Relaxed structures from a DFT study of Cd on Ga's site at the I1 stacking fault on (0001) in GaN (P63mc)

They can include metastable forms and reference structures, such as a clean host or a free molecule. Learned potentials proposed many of the starting structures, and made any amorphous part.

A guest at one site (CdGa107N108, charge -1), relaxed in r2SCAN:
216
Lattice="9.551 -5.5143 0 0 11.0286 0 -1.5918 0.9191 23.3344" pbc="T T T"
N 4.775 -2.757 1.941
N 7.959 -2.758 1.944
N -0.001 0 1.943
N 3.184 0 1.943
N 6.366 0 1.939
N 1.592 2.757 1.943
N 4.775 2.756 1.943
N 7.959 2.757 1.941
N 0 5.514 1.944
N 3.183 5.514 1.943
N 6.367 5.514 1.94
N 1.591 8.271 1.94
Ga 4.776 -0.92 2.586
Ga 7.957 -0.919 2.584
Ga 0.001 1.838 2.591
Ga 3.182 1.838 2.59
Ga 6.368 1.837 2.586
Ga 1.592 4.594 2.591
Ga 4.776 4.595 2.584
Ga 7.958 4.595 2.586
Ga 0 7.353 2.586
Ga 3.183 7.353 2.586
Ga 6.366 7.351 2.586
Ga 1.592 10.108 2.584
N 4.778 -0.921 4.53
N 7.955 -0.917 4.526
N 0 1.838 4.536
N 3.183 1.838 4.536
N 6.37 1.836 4.53
N 1.591 4.595 4.536
N 4.778 4.597 4.526
N 7.956 4.594 4.53
N 0 7.355 4.53
N 3.183 7.355 4.53
N 6.364 7.35 4.53
N 1.591 10.105 4.526
Ga 4.775 -2.758 5.182
Ga 7.954 -2.755 5.174
Ga 3.183 -0.006 5.174
Ga 6.366 0 5.183
Ga 1.591 2.757 5.196
Ga 4.78 2.76 5.174
Ga 7.959 2.757 5.182
Ga -0.005 5.517 5.174
Ga 3.188 5.517 5.174
Ga 6.368 5.514 5.183
Ga 1.591 8.27 5.183
Ga 0 11.023 5.174
N 4.775 -2.758 7.124
N 7.945 -2.749 7.11
N 3.183 -0.017 7.11
N 6.363 0.002 7.129
N 1.591 2.757 7.143
N 4.789 2.765 7.11
N 7.959 2.757 7.124
N -0.015 5.522 7.11
N 3.197 5.522 7.11
N 6.37 5.516 7.129
N 1.591 8.267 7.129
N -0.001 11.012 7.11
Ga 6.365 -3.675 7.779
Ga 1.591 -0.919 7.773
Ga 4.774 -0.922 7.779
Ga 7.959 -0.92 7.773
Ga -0.023 1.824 7.764
Ga 3.206 1.824 7.764
Ga 6.369 1.84 7.779
Ga 1.591 4.621 7.764
Ga 4.775 4.595 7.773
Ga 7.96 4.592 7.779
Ga -0.003 7.352 7.779
Ga 3.186 7.353 7.779
N 1.591 -0.916 9.725
N 4.799 -0.945 9.727
N 7.962 -0.921 9.725
N -0.184 1.731 9.653
N 3.368 1.731 9.653
N 6.401 1.83 9.727
N 4.772 4.593 9.725
N 7.935 4.569 9.727
N 1.591 4.808 9.653
N 6.333 7.344 9.727
N -0.011 7.385 9.727
N 3.194 7.385 9.727
Ga 4.775 -2.758 10.371
Ga 7.934 -2.769 10.358
Ga 3.205 -0.016 10.358
Ga 6.371 -0.002 10.36
Ga 4.8 2.746 10.358
Cd 1.592 2.757 10.386
Ga 7.959 2.757 10.371
Ga -0.003 5.541 10.357
Ga 3.186 5.541 10.358
Ga 6.363 5.512 10.36
Ga 1.591 8.275 10.36
Ga -0.022 11.013 10.358
N 4.775 -2.758 12.332
N 7.955 -2.754 12.326
N 3.182 -0.005 12.326
N 6.365 0.001 12.324
N 4.779 2.76 12.326
N 7.959 2.757 12.332
N -0.005 5.515 12.326
N 3.188 5.515 12.326
N 6.369 5.515 12.324
N 1.591 8.269 12.324
N 0.001 11.023 12.326
N 1.591 2.757 12.572
Ga 7.964 -4.593 12.959
Ga 6.367 -1.837 12.963
Ga 1.591 0.909 12.995
Ga 4.77 0.922 12.959
Ga 7.958 0.918 12.963
Ga -0.009 3.681 12.995
Ga 3.192 3.681 12.995
Ga 6.367 3.677 12.963
Ga 1.591 6.427 12.959
Ga 4.776 6.433 12.963
Ga 0 9.189 12.963
Ga 3.182 9.189 12.963
N 7.96 -4.595 14.923
N 6.364 -1.837 14.923
N 4.774 0.919 14.923
N 7.956 0.921 14.923
N 6.37 3.677 14.923
N 1.591 6.431 14.923
N 4.778 6.435 14.923
N -0.001 9.187 14.923
N 3.184 9.187 14.923
N 1.591 0.894 14.96
N -0.021 3.688 14.96
N 3.204 3.688 14.96
Ga 1.591 2.757 15.532
Ga 4.775 -2.758 15.554
Ga 7.952 -2.758 15.566
Ga 3.187 -0.006 15.566
Ga 6.366 0 15.554
Ga 4.782 2.756 15.566
Ga 7.959 2.757 15.554
Ga -0.004 5.52 15.566
Ga 3.186 5.52 15.566
Ga 6.368 5.515 15.554
Ga 1.591 8.27 15.554
Ga -0.004 11.022 15.566
N 4.775 -2.758 17.513
N 7.954 -2.76 17.521
N 3.188 -0.003 17.522
N 6.368 -0.001 17.513
N 1.591 2.757 17.506
N 4.78 2.754 17.521
N 7.959 2.757 17.513
N 0 5.519 17.521
N 3.183 5.519 17.521
N 6.366 5.513 17.513
N 1.591 8.272 17.513
N -0.005 11.025 17.521
Ga 6.365 -1.838 18.149
Ga 1.591 0.921 18.141
Ga 7.958 0.92 18.149
Ga 0.001 3.675 18.141
Ga 3.181 3.675 18.141
Ga 6.368 3.676 18.149
Ga 4.776 6.434 18.149
Ga -0.001 9.189 18.149
Ga 3.184 9.188 18.149
Ga 4.778 0.917 18.152
Ga 1.591 6.436 18.151
Ga 7.956 6.432 18.151
N 6.366 -1.838 20.103
N 1.591 0.919 20.098
N 4.776 0.918 20.105
N 7.958 0.919 20.103
N -0.001 3.676 20.099
N 3.183 3.676 20.098
N 6.368 3.677 20.103
N 1.591 6.434 20.105
N 4.776 6.433 20.103
N 7.958 6.433 20.105
N 0 9.189 20.103
N 3.183 9.189 20.103
Ga 4.775 -2.757 20.739
Ga 7.959 -2.757 20.737
Ga 0.001 0 20.737
Ga 3.182 0 20.736
Ga 6.367 0 20.741
Ga 1.591 2.757 20.735
Ga 4.774 2.758 20.736
Ga 7.959 2.757 20.739
Ga -0.001 5.513 20.737
Ga 3.183 5.513 20.737
Ga 6.367 5.514 20.74
Ga 1.592 8.271 20.74
N 4.775 -2.757 22.69
N 7.959 -2.757 22.689
N 0 0 22.689
N 3.183 0 22.688
N 6.368 -0.001 22.691
N 1.591 2.757 22.687
N 4.775 2.757 22.688
N 7.959 2.756 22.69
N -0.001 5.513 22.689
N 3.183 5.514 22.689
N 6.367 5.514 22.69
N 1.592 8.271 22.69
Ga 3.183 -1.838 23.329
Ga 6.368 -1.839 23.33
Ga -1.592 0.919 23.329
Ga 1.592 0.919 23.329
Ga 4.774 0.919 23.327
Ga 0 3.676 23.33
Ga 3.183 3.675 23.329
Ga 6.367 3.676 23.329
Ga -1.591 6.433 23.33
Ga 1.591 6.432 23.329
Ga 4.775 6.433 23.328
Ga 0 9.19 23.328

A guest at one site (CdGa107N108, charge -1), relaxed in r2SCAN:
216
Lattice="9.551 -5.5143 0 0 11.0286 0 -1.5918 0.9191 23.3344" pbc="T T T"
N 4.776 -2.757 1.946
N 7.96 -2.758 1.947
N 0 0 1.947
N 3.184 0 1.945
N 6.367 -0.001 1.946
N 1.592 2.757 1.947
N 4.775 2.757 1.945
N 7.959 2.757 1.948
N 0 5.514 1.947
N 3.184 5.514 1.948
N 6.368 5.514 1.947
N 1.592 8.272 1.945
Ga 6.368 -3.676 2.586
Ga 1.592 -0.919 2.587
Ga 4.776 -0.919 2.587
Ga 7.959 -0.919 2.586
Ga 0.001 1.838 2.587
Ga 3.184 1.838 2.587
Ga 6.367 1.838 2.585
Ga 1.592 4.595 2.588
Ga 4.776 4.594 2.586
Ga 7.96 4.595 2.588
Ga 0.001 7.353 2.586
Ga 3.184 7.353 2.585
N 6.369 -3.676 4.533
N 1.592 -0.919 4.535
N 4.776 -0.92 4.535
N 7.96 -0.92 4.533
N 0 1.838 4.535
N 3.184 1.838 4.535
N 6.366 1.838 4.532
N 1.592 4.596 4.536
N 4.775 4.594 4.533
N 7.959 4.595 4.536
N 0.001 7.353 4.533
N 3.183 7.354 4.532
Ga 7.96 -2.757 5.181
Ga 0 0 5.181
Ga 3.184 0 5.18
Ga 6.37 0 5.177
Ga 1.592 2.757 5.181
Ga 4.776 2.757 5.181
Ga 7.959 2.755 5.177
Ga -0.001 5.516 5.178
Ga 3.186 5.516 5.177
Ga 6.365 5.515 5.178
Ga 1.592 8.272 5.181
Ga 4.776 8.269 5.177
N 7.959 -2.757 7.126
N 3.186 -0.001 7.125
N 6.374 0.001 7.12
N 1.592 2.76 7.125
N 4.776 2.757 7.126
N 7.957 2.751 7.12
N -0.004 5.519 7.12
N 3.188 5.519 7.12
N 6.361 5.515 7.12
N 1.592 8.271 7.126
N 4.778 8.265 7.12
N -0.002 11.027 7.125
Ga 1.592 -0.919 7.776
Ga 4.785 -0.925 7.761
Ga 7.963 -0.919 7.776
Ga 0.001 1.838 7.776
Ga 3.183 1.838 7.776
Ga 6.366 1.835 7.776
Ga 1.592 4.606 7.761
Ga 4.773 4.595 7.776
Ga 7.95 4.59 7.761
Ga 6.37 7.35 7.776
Ga -0.001 7.355 7.776
Ga 3.185 7.355 7.776
N 1.592 -0.916 9.717
N 4.802 -0.934 9.69
N 7.969 -0.922 9.723
N 0.003 1.836 9.717
N 3.181 1.836 9.717
N 6.361 1.831 9.723
N 1.592 4.625 9.69
N 4.766 4.593 9.723
N 7.934 4.58 9.69
N 6.375 7.345 9.723
N -0.003 7.362 9.723
N 3.187 7.362 9.723
Ga 4.786 -2.757 10.368
Ga 7.968 -2.763 10.372
Ga 3.208 -0.014 10.352
Ga 6.372 -0.009 10.369
Ga 1.592 2.784 10.352
Ga 4.767 2.752 10.372
Ga 7.95 2.757 10.369
Ga 0.005 5.523 10.368
Ga 3.179 5.523 10.369
Ga 6.363 5.505 10.369
Ga 1.592 8.282 10.372
Ga -0.023 11.015 10.352
N 3.365 -0.105 12.243
N 1.592 2.966 12.243
N -0.181 10.924 12.243
N 7.966 -2.761 12.325
N 6.402 -0.012 12.319
N 7.932 2.733 12.319
N 4.769 2.753 12.325
N 6.333 5.502 12.319
N -0.007 5.55 12.319
N 3.191 5.55 12.319
N 4.803 8.247 12.319
N 1.592 8.279 12.325
Ga 3.211 -1.851 12.954
Ga 6.376 -1.843 12.96
Cd 1.592 0.919 12.965
Ga 4.8 0.902 12.954
Ga 7.959 0.919 12.965
Ga 0.003 3.706 12.954
Ga 3.181 3.706 12.954
Ga 6.359 3.671 12.96
Ga 1.592 6.443 12.96
Ga 4.776 6.433 12.965
Ga 7.935 6.416 12.954
Ga -0.027 9.178 12.954
N 3.189 -1.84 14.92
N 6.37 -1.84 14.921
N 4.779 0.915 14.92
N 7.959 0.919 14.924
N 0.002 3.681 14.92
N 3.182 3.681 14.92
N 6.364 3.674 14.921
N 1.592 6.437 14.921
N 4.776 6.433 14.924
N 7.956 6.429 14.92
N -0.005 9.189 14.92
N 1.592 0.919 15.153
Ga 7.966 -2.761 15.549
Ga 4.769 2.753 15.549
Ga 1.592 8.279 15.549
Ga 4.777 -2.757 15.554
Ga 3.19 -0.004 15.586
Ga 6.368 -0.001 15.554
Ga 1.592 2.764 15.586
Ga 7.958 2.757 15.554
Ga 0.001 5.515 15.554
Ga 3.183 5.515 15.554
Ga 6.367 5.513 15.554
Ga -0.007 11.025 15.586
N 4.778 -2.76 17.515
N 7.961 -2.758 17.514
N 6.371 -0.001 17.515
N 4.774 2.756 17.514
N 7.957 2.755 17.515
N -0.001 5.518 17.515
N 3.184 5.518 17.515
N 6.364 5.513 17.515
N 1.592 8.273 17.514
N 3.204 -0.012 17.55
N 1.592 2.78 17.55
N -0.02 11.017 17.55
Ga 6.369 -1.839 18.145
Ga 1.592 0.919 18.125
Ga 7.959 0.919 18.146
Ga 6.366 3.675 18.145
Ga 1.592 6.435 18.145
Ga 4.776 6.433 18.146
Ga 4.782 0.919 18.157
Ga -0.004 3.682 18.156
Ga 3.187 3.682 18.157
Ga 7.953 6.433 18.157
Ga -0.003 9.184 18.157
Ga 3.187 9.184 18.157
N 7.955 -4.593 20.113
N 6.367 -1.838 20.104
N 1.592 0.919 20.099
N 4.78 0.921 20.113
N 7.959 0.919 20.104
N -0.005 3.679 20.113
N 3.188 3.679 20.113
N 6.368 3.676 20.104
N 1.592 6.432 20.104
N 4.776 6.433 20.104
N 0 9.185 20.113
N 3.184 9.185 20.113
Ga 4.777 -2.758 20.74
Ga 7.957 -2.756 20.743
Ga 0.002 0.001 20.733
Ga 3.182 0.001 20.733
Ga 6.369 -0.001 20.74
Ga 1.592 2.755 20.733
Ga 4.778 2.758 20.743
Ga 7.958 2.756 20.74
Ga 0 5.516 20.74
Ga 3.184 5.516 20.74
Ga 6.366 5.514 20.741
Ga 1.592 8.268 20.743
N 4.777 -2.758 22.695
N 7.959 -2.757 22.696
N 0 0 22.691
N 3.184 0 22.69
N 6.369 -0.001 22.695
N 1.592 2.757 22.691
N 4.776 2.757 22.696
N 7.958 2.756 22.695
N 0 5.515 22.695
N 3.184 5.515 22.695
N 6.367 5.513 22.695
N 1.592 8.27 22.696
Ga 3.184 -1.837 23.328
Ga 6.368 -1.838 23.332
Ga -1.591 0.918 23.329
Ga 1.592 0.919 23.327
Ga 4.775 0.918 23.328
Ga 0.001 3.676 23.329
Ga 3.183 3.676 23.328
Ga 6.367 3.676 23.332
Ga -1.592 6.433 23.331
Ga 1.592 6.433 23.332
Ga 4.776 6.433 23.331
Ga 0 9.191 23.328

A guest at one site (CdGa107N108, charge -1), relaxed in r2SCAN:
216
Lattice="9.551 -5.5143 0 0 11.0286 0 -1.5918 0.9191 23.3344" pbc="T T T"
N 7.957 -2.755 1.937
N 3.184 0 1.942
N 6.371 -0.002 1.933
N 1.592 2.757 1.942
N 4.776 2.757 1.942
N 7.962 2.759 1.937
N -0.003 5.516 1.937
N 3.184 5.518 1.933
N 6.371 5.516 1.937
N 1.592 8.268 1.937
N 4.775 8.268 1.937
N -0.003 11.027 1.933
Ga 6.367 -3.676 2.589
Ga 4.781 -0.922 2.581
Ga 7.96 -0.919 2.591
Ga -0.005 1.835 2.581
Ga 3.184 1.838 2.602
Ga 6.373 1.835 2.581
Ga 1.592 4.601 2.581
Ga 4.776 4.601 2.581
Ga 7.959 4.595 2.591
Ga 0 7.352 2.589
Ga 3.184 7.353 2.591
Ga 1.587 10.107 2.581
N 6.367 -3.676 4.531
N 4.79 -0.928 4.516
N 7.962 -0.921 4.537
N -0.015 1.83 4.516
N 3.184 1.838 4.548
N 6.382 1.83 4.516
N 1.592 4.612 4.516
N 4.776 4.612 4.516
N 7.956 4.594 4.537
N 0 7.352 4.531
N 3.184 7.356 4.537
N 1.577 10.101 4.516
Ga 4.778 -2.758 5.186
Ga 7.957 -2.759 5.186
Ga 0.001 0.001 5.182
Ga 3.184 -0.027 5.169
Ga 6.366 0.001 5.182
Ga 1.569 2.77 5.169
Ga 4.799 2.77 5.169
Ga 7.961 2.755 5.186
Ga 0.001 5.517 5.186
Ga 3.184 5.513 5.182
Ga 6.367 5.517 5.186
Ga 1.589 8.271 5.186
N 7.924 -2.749 7.134
N 3.184 -0.215 7.056
N 0.006 0.003 7.134
N 6.361 0.004 7.134
N 7.995 2.766 7.134
N 1.406 2.864 7.056
N 4.961 2.864 7.056
N -0.025 5.541 7.134
N 3.184 5.507 7.134
N 6.393 5.541 7.134
N 1.582 8.236 7.134
N 4.786 8.236 7.134
Ga 6.367 -3.676 7.781
Ga 4.774 -0.948 7.766
Ga 7.953 -0.916 7.767
Cd 3.184 1.838 7.784
Ga -0.024 1.854 7.766
Ga 6.391 1.854 7.766
Ga 1.566 4.608 7.766
Ga 4.801 4.608 7.766
Ga 7.965 4.599 7.767
Ga 3.184 7.346 7.767
Ga 0 7.352 7.781
Ga 1.593 10.081 7.766
N 6.367 -3.676 9.74
N 4.773 -0.924 9.733
N 7.956 -0.917 9.729
N -0.003 1.843 9.733
N 6.371 1.843 9.733
N 1.586 4.596 9.733
N 4.781 4.596 9.733
N 7.963 4.597 9.729
N 3.184 7.348 9.729
N 0 7.352 9.74
N 1.594 10.104 9.733
N 3.184 1.838 9.965
Ga 7.959 -2.754 10.365
Ga 0.007 0.004 10.357
Ga 3.184 -0.006 10.4
Ga 6.361 0.004 10.357
Ga 1.587 2.76 10.399
Ga 4.781 2.76 10.4
Ga 7.96 2.76 10.365
Ga -0.003 5.513 10.365
Ga 3.184 5.507 10.357
Ga 6.37 5.513 10.365
Ga 1.594 8.27 10.365
Ga 4.773 8.27 10.365
N 7.955 -2.753 12.328
N 0.003 0.002 12.324
N 6.364 0.002 12.324
N 7.963 2.761 12.328
N -0.006 5.516 12.328
N 3.184 5.51 12.324
N 6.373 5.516 12.328
N 1.594 8.266 12.328
N 4.774 8.266 12.328
N 3.184 -0.023 12.367
N 1.572 2.769 12.367
N 4.795 2.769 12.367
Ga 7.963 -4.592 12.96
Ga 6.362 -1.836 12.96
Ga 1.595 0.921 12.968
Ga 4.773 0.921 12.968
Ga 7.955 0.923 12.96
Ga -0.011 3.683 12.978
Ga 3.184 3.673 12.968
Ga 6.379 3.683 12.978
Ga 1.591 6.428 12.96
Ga 4.777 6.428 12.96
Ga 0.005 9.192 12.96
Ga 3.184 9.177 12.978
N 7.961 -4.593 14.919
N 6.365 -1.838 14.919
N 1.591 0.919 14.927
N 4.776 0.918 14.927
N 7.958 0.921 14.919
N -0.007 3.68 14.932
N 3.184 3.677 14.927
N 6.374 3.68 14.933
N 1.591 6.431 14.919
N 4.776 6.431 14.919
N 0.002 9.191 14.919
N 3.184 9.183 14.933
Ga 7.956 -2.757 15.556
Ga 0 0 15.554
Ga 3.184 -0.002 15.553
Ga 6.367 0 15.555
Ga 1.59 2.758 15.554
Ga 4.777 2.758 15.554
Ga 7.963 2.758 15.556
Ga -0.002 5.517 15.556
Ga 3.184 5.514 15.554
Ga 6.37 5.517 15.557
Ga 1.59 8.268 15.557
Ga 4.777 8.268 15.556
N 4.777 -2.758 17.51
N 7.958 -2.758 17.51
N -0.001 0 17.509
N 3.184 -0.001 17.509
N 6.368 -0.001 17.509
N 1.591 2.758 17.509
N 4.776 2.758 17.509
N 7.961 2.757 17.51
N 0 5.516 17.51
N 3.184 5.515 17.509
N 6.368 5.516 17.51
N 1.591 8.27 17.51
Ga 7.96 -4.595 18.147
Ga 3.184 -1.838 18.144
Ga 6.367 -1.838 18.146
Ga 1.592 0.919 18.144
Ga 4.775 0.919 18.144
Ga 7.959 0.919 18.146
Ga 0 3.676 18.144
Ga 3.184 3.676 18.144
Ga 6.368 3.676 18.144
Ga 1.592 6.433 18.147
Ga 4.775 6.433 18.146
Ga 0 9.191 18.146
N 7.96 -4.595 20.097
N 3.184 -1.838 20.095
N 6.367 -1.838 20.096
N 1.592 0.919 20.095
N 4.775 0.919 20.095
N 7.959 0.919 20.096
N 0 3.676 20.096
N 3.183 3.676 20.095
N 6.367 3.676 20.095
N 1.592 6.433 20.097
N 4.775 6.433 20.096
N 0 9.191 20.096
Ga 4.775 -2.757 20.736
Ga 7.96 -2.757 20.737
Ga 0.001 0 20.737
Ga 3.183 0 20.736
Ga 6.367 0 20.735
Ga 1.592 2.757 20.737
Ga 4.775 2.758 20.736
Ga 7.959 2.757 20.736
Ga 0 5.514 20.737
Ga 3.184 5.513 20.737
Ga 6.367 5.514 20.735
Ga 1.592 8.272 20.735
N 4.776 -2.757 22.682
N 7.959 -2.756 22.685
N 0.001 0 22.685
N 3.183 0 22.684
N 6.368 0 22.681
N 1.592 2.757 22.684
N 4.776 2.758 22.684
N 7.959 2.757 22.682
N 0 5.514 22.685
N 3.184 5.514 22.685
N 6.367 5.514 22.681
N 1.592 8.272 22.681
Ga 6.366 -1.837 23.327
Ga 1.592 0.92 23.331
Ga 4.777 0.918 23.325
Ga 7.958 0.919 23.327
Ga 0.001 3.676 23.332
Ga 3.183 3.676 23.331
Ga 6.368 3.677 23.327
Ga 1.592 6.435 23.325
Ga 4.777 6.434 23.327
Ga 7.958 6.433 23.325
Ga 0.001 9.189 23.327
Ga 3.183 9.189 23.327

A guest at one site (CdGa107N108, charge -1), relaxed in r2SCAN:
216
Lattice="9.551 -5.5143 0 0 11.0286 0 -1.5918 0.9191 23.3344" pbc="T T T"
Ga 7.958 -2.757 -0.001
Ga 6.37 -0.002 0.001
Ga 7.961 2.757 -0.001
Ga -0.001 5.515 -0.001
Ga 3.184 5.517 0.001
Ga 6.369 5.515 -0.001
Ga 9.549 5.513 0.001
Ga 1.592 8.27 -0.001
Ga 4.776 8.27 -0.001
N 3.184 0 1.949
N 1.592 2.757 1.949
N 4.776 2.757 1.949
N 7.959 -2.757 1.953
N 0 -0.001 1.955
N 6.369 -0.001 1.955
N 7.961 2.758 1.953
N -0.001 5.514 1.953
N 3.184 5.515 1.955
N 6.369 5.514 1.953
N 1.592 8.27 1.953
N 4.776 8.27 1.953
Ga 6.368 -3.676 2.59
Ga 1.593 -0.919 2.587
Ga 4.775 -0.919 2.587
Ga 7.96 -0.919 2.591
Ga 0.001 1.839 2.587
Ga 3.184 1.838 2.585
Ga 6.367 1.839 2.587
Ga 1.592 4.594 2.587
Ga 4.776 4.594 2.587
Ga 7.96 4.595 2.59
Ga 0 7.352 2.59
Ga 3.184 7.352 2.59
N 6.368 -3.676 4.54
N 1.593 -0.919 4.539
N 4.776 -0.919 4.538
N 7.96 -0.92 4.541
N 0 1.838 4.539
N 3.184 1.838 4.538
N 6.368 1.838 4.538
N 1.592 4.595 4.539
N 4.776 4.594 4.539
N 7.96 4.595 4.54
N 0.001 7.352 4.54
N 3.184 7.352 4.54
Ga 4.776 -2.757 5.179
Ga 7.96 -2.758 5.181
Ga 0.001 0 5.18
Ga 3.184 0 5.18
Ga 6.368 0 5.178
Ga 1.593 2.757 5.179
Ga 4.776 2.756 5.18
Ga 7.959 2.757 5.179
Ga 0.001 5.514 5.181
Ga 3.184 5.514 5.18
Ga 6.367 5.514 5.179
Ga 1.592 8.272 5.179
N 4.776 -2.757 7.126
N 7.959 -2.758 7.129
N 0 0 7.128
N 3.185 0 7.128
N 6.369 -0.001 7.125
N 1.592 2.757 7.126
N 4.776 2.756 7.128
N 7.96 2.757 7.126
N 0.001 5.514 7.129
N 3.184 5.514 7.128
N 6.367 5.513 7.125
N 1.592 8.272 7.125
Ga 1.592 -0.919 7.772
Ga 4.778 -0.92 7.771
Ga 7.959 -0.919 7.772
Ga 0.002 1.838 7.774
Ga 3.183 1.838 7.774
Ga 6.369 1.836 7.771
Ga 1.592 4.594 7.774
Ga 4.776 4.595 7.772
Ga 7.957 4.594 7.771
Ga 0.001 7.354 7.771
Ga 3.184 7.354 7.771
Ga 6.366 7.35 7.771
N 1.592 -0.918 9.717
N 4.782 -0.921 9.714
N 7.961 -0.92 9.717
N 0.001 1.838 9.718
N 3.183 1.838 9.718
N 6.372 1.834 9.714
N 1.592 4.594 9.718
N 4.775 4.594 9.717
N 7.954 4.593 9.714
N 6.363 7.348 9.714
N 0.002 7.358 9.714
N 3.183 7.358 9.714
Ga 4.776 -2.757 10.365
Ga 7.955 -2.761 10.358
Ga 3.19 -0.002 10.358
Ga 6.371 -0.002 10.368
Ga 1.592 2.757 10.377
Ga 4.78 2.753 10.358
Ga 7.96 2.757 10.365
Ga 0.001 5.52 10.358
Ga 3.183 5.52 10.358
Ga 6.365 5.512 10.368
Ga 1.592 8.274 10.368
Ga -0.005 11.026 10.358
N 4.776 -2.757 12.309
N 7.945 -2.765 12.295
N 3.198 -0.009 12.295
N 6.371 -0.002 12.316
N 4.79 2.749 12.295
N 1.592 2.757 12.326
N 7.96 2.757 12.309
N 0 5.53 12.295
N 3.184 5.53 12.295
N 6.365 5.512 12.316
N 1.592 8.275 12.316
N -0.013 11.02 12.295
Ga 7.961 -4.595 12.962
Ga 3.187 -1.839 12.967
Ga 6.366 -1.84 12.967
Ga 1.592 0.892 12.951
Ga 4.775 0.919 12.962
Ga 7.96 0.921 12.967
Ga -0.022 3.689 12.95
Ga 3.207 3.689 12.951
Ga 6.37 3.674 12.967
Ga 1.592 6.432 12.962
Ga 4.775 6.435 12.967
Ga -0.002 9.189 12.967
N 1.592 0.705 14.838
N -0.185 3.783 14.838
N 3.369 3.783 14.838
N 7.965 -4.592 14.914
N 6.333 -1.83 14.914
N 4.771 0.922 14.914
N 7.935 0.945 14.914
N 6.403 3.685 14.914
N 1.592 6.427 14.914
N 4.801 6.459 14.914
N -0.01 9.155 14.914
N 3.194 9.155 14.914
Ga 7.935 -2.743 15.546
Ga 3.183 -0.029 15.547
Ga 6.362 0.003 15.549
Ga 4.8 2.772 15.546
Ga -0.025 5.528 15.547
Ga 3.209 5.528 15.547
Ga 6.373 5.517 15.549
Ga 1.592 8.265 15.548
Ga 0.001 11 15.546
Ga 4.776 -2.757 15.56
Cd 1.592 2.757 15.568
Ga 7.96 2.757 15.56
N 4.776 -2.757 17.519
N 7.956 -2.754 17.513
N 3.183 -0.005 17.513
N 6.365 0.001 17.511
N 4.78 2.76 17.513
N 7.96 2.757 17.519
N -0.004 5.516 17.513
N 3.189 5.515 17.513
N 6.37 5.516 17.511
N 1.592 8.268 17.511
N 0.002 11.024 17.513
N 1.592 2.757 17.752
Ga 7.965 -4.592 18.142
Ga 6.367 -1.837 18.147
Ga 4.77 0.922 18.142
Ga 7.958 0.918 18.147
Ga 6.368 3.677 18.147
Ga 1.592 6.426 18.142
Ga 4.777 6.433 18.147
Ga 0.002 9.189 18.147
Ga 3.183 9.189 18.147
Ga 1.592 0.91 18.18
Ga -0.007 3.68 18.179
Ga 3.192 3.68 18.18
N 7.961 -4.595 20.106
N 6.365 -1.837 20.107
N 1.592 0.895 20.144
N 4.774 0.92 20.106
N 7.957 0.921 20.107
N -0.02 3.688 20.144
N 3.204 3.688 20.144
N 6.371 3.677 20.107
N 1.592 6.431 20.106
N 4.779 6.435 20.107
N 0 9.187 20.107
N 3.185 9.187 20.107
Ga 4.776 -2.757 20.738
Ga 7.953 -2.758 20.75
Ga 3.188 -0.006 20.75
Ga 6.366 0.001 20.738
Ga 1.592 2.757 20.718
Ga 4.783 2.756 20.75
Ga 7.96 2.757 20.738
Ga -0.003 5.52 20.75
Ga 3.187 5.52 20.75
Ga 6.369 5.515 20.738
Ga 1.592 8.269 20.738
Ga -0.003 11.022 20.75
N 4.776 -2.757 22.697
N 7.955 -2.76 22.706
N 3.189 -0.003 22.706
N 6.369 -0.001 22.697
N 1.592 2.757 22.691
N 4.781 2.754 22.706
N 7.96 2.757 22.697
N 0.001 5.519 22.706
N 3.184 5.519 22.706
N 6.367 5.514 22.697
N 1.592 8.272 22.697
N -0.004 11.026 22.706
Ga 1.592 0.921 23.325
Ga 0.002 3.675 23.325
Ga 3.182 3.675 23.325
